Relaxed structures from a DFT study of an adatom of Ni on free-standing monolayer 2H-MoS2

They can include metastable forms and reference structures, such as a clean host or a free molecule. Learned potentials proposed many of the starting structures, and made any amorphous part.

A slab (Mo36NiS72), relaxed in rev-vdW-DF2:
109
Lattice="19.0201 0 0 -9.5101 16.4719 0 0 0 19" pbc="T T F"
S 3.168 1.829 7.447
S 6.337 1.831 7.434
S 9.51 1.831 7.43
S 12.683 1.831 7.435
S 15.852 1.829 7.448
S -1.585 4.572 7.44
S 1.585 4.572 7.439
S 4.754 4.572 7.435
S 7.925 4.575 7.43
S 11.095 4.575 7.43
S 14.266 4.572 7.435
S -3.17 7.32 7.429
S 0 7.318 7.431
S 3.17 7.32 7.429
S 6.341 7.32 7.43
S 9.51 7.321 7.43
S 12.679 7.32 7.43
S -4.755 10.066 7.429
S -1.585 10.066 7.427
S 1.585 10.066 7.427
S 4.756 10.066 7.429
S 7.927 10.068 7.435
S 11.093 10.068 7.435
S -6.342 12.813 7.438
S -3.172 12.813 7.43
S 0 12.811 7.427
S 3.173 12.813 7.431
S 6.342 12.813 7.439
S 9.51 12.813 7.447
S -4.758 15.558 7.438
S -1.585 15.557 7.429
S 1.585 15.557 7.429
S 4.758 15.558 7.439
S 0 1.824 7.467
S -7.931 15.56 7.467
S 7.931 15.56 7.467
Mo 0 0 9.016
Mo 3.181 0.006 9.019
Mo 6.344 -0.001 9.001
Mo 9.51 0 8.996
Mo 12.675 -0.001 9.001
Mo 15.839 0.006 9.019
Mo 4.758 2.747 9.009
Mo 7.926 2.746 8.999
Mo 11.094 2.746 8.999
Mo 14.262 2.747 9.01
Mo 1.596 2.752 9.019
Mo 17.424 2.752 9.02
Mo -3.172 5.495 9.002
Mo 0 5.493 9.006
Mo 3.172 5.495 9.001
Mo 6.341 5.491 8.999
Mo 9.51 5.491 8.997
Mo 12.679 5.491 8.999
Mo -4.755 8.236 8.997
Mo -1.585 8.237 8.996
Mo 1.585 8.237 8.997
Mo 4.755 8.236 8.997
Mo 7.925 8.235 8.999
Mo 11.095 8.235 8.999
Mo -6.337 10.978 9.001
Mo -3.169 10.98 8.996
Mo 0 10.981 8.995
Mo 3.169 10.98 8.996
Mo 6.337 10.978 9.001
Mo 9.51 10.978 9.009
Mo -4.753 13.725 9.005
Mo -1.584 13.726 8.996
Mo 1.584 13.726 8.996
Mo 4.753 13.725 9.005
Mo 7.924 13.714 9.019
Mo 11.096 13.714 9.019
S 3.179 1.835 10.585
S 6.347 1.83 10.57
S 9.51 1.829 10.565
S 12.673 1.83 10.571
S 15.841 1.835 10.585
S 0 1.9 10.64
S -1.591 4.591 10.576
S 1.592 4.591 10.576
S 4.758 4.581 10.57
S 7.926 4.576 10.566
S 11.094 4.576 10.566
S 14.262 4.581 10.571
S -3.171 7.326 10.566
S 0 7.327 10.567
S 3.171 7.326 10.566
S 6.34 7.321 10.565
S 9.51 7.319 10.566
S 12.681 7.321 10.565
S -4.751 10.063 10.566
S -1.584 10.067 10.564
S 1.584 10.067 10.564
S 4.751 10.063 10.566
S 7.922 10.06 10.57
S 11.099 10.06 10.57
S -6.329 12.798 10.575
S -3.165 12.808 10.566
S 0 12.81 10.564
S 3.165 12.808 10.567
S 6.33 12.798 10.576
S 9.51 12.801 10.584
S -7.864 15.521 10.639
S 7.864 15.521 10.639
S -4.738 15.554 10.575
S -1.58 15.555 10.566
S 1.58 15.554 10.566
S 4.738 15.554 10.576
Ni -0.001 -0.001 11.573
